Relaxed crystal structures

CuFe2O4 (Imma), relaxed in r2SCAN:
{"group": "Imma", "cell": {"a": 5.873, "b": 5.781, "c": 8.832}, "sites": [["Fe", "4e", 0, 0.25, 0.8905], ["Cu", "4b", 0, 0, 0.5], ["Fe", "4c", 0.25, 0.25, 0.25], ["O", "8h", 0, 0.013, 0.2382], ["O", "8i", 0.2704, 0.25, 0.0151]]}

Sr2Cu3Fe3O8 (P-3), relaxed in r2SCAN:
{"group": "P-3", "cell": {"a": 5.591, "c": 9.619}, "sites": [["Sr", "2d", "1/3", "2/3", 0.8956], ["Cu", "3f", 0.5, 0, 0.5], ["Fe", "1a", 0, 0, 0], ["Fe", "2d", "1/3", "2/3", 0.2043], ["O", "6g", 0.2223, 0.3354, 0.1192], ["O", "2d", "1/3", "2/3", 0.4115]]}

Sr3Co3O8 (P-3), relaxed in r2SCAN:
{"group": "P-3", "cell": {"a": 5.522, "c": 7.069}, "sites": [["Sr", "2d", "1/3", "2/3", 0.8598], ["Sr", "1b", 0, 0, 0.5], ["Co", "1a", 0, 0, 0], ["Co", "2d", "1/3", "2/3", 0.2859], ["O", "6g", 0.1822, 0.3266, 0.1754], ["O", "2d", "1/3", "2/3", 0.5302]]}
